Relaxed crystal structures

NaAlTe3 (P21/c), relaxed in r2SCAN+rVV10:
{"group": "P2_1/c", "cell": {"a": 8.563, "b": 7.797, "c": 11.962, "beta": 121.7}, "sites": [["Na", "4e", 0.2505, 0.2326, 0.3726], ["Al", "4e", 0.124, 0.6715, 0.5602], ["Te", "4e", 0.1806, 0.6265, 0.2568], ["Te", "4e", 0.2307, 0.1467, 0.1137], ["Te", "4e", 0.3106, 0.6656, 0.9749]]}

NaAlTe3 (P21/c), relaxed in r2SCAN+rVV10:
{"group": "P2_1/c", "cell": {"a": 7.186, "b": 12.381, "c": 7.59, "beta": 85.65}, "sites": [["Na", "4e", 0.2812, 1.0297, 0.38], ["Al", "4e", 0.8995, 0.7763, 0.8777], ["Te", "4e", 0.1, 0.671, 0.0886], ["Te", "4e", 0.7942, 0.9543, 0.048], ["Te", "4e", 0.5868, 0.6768, 0.7957]]}
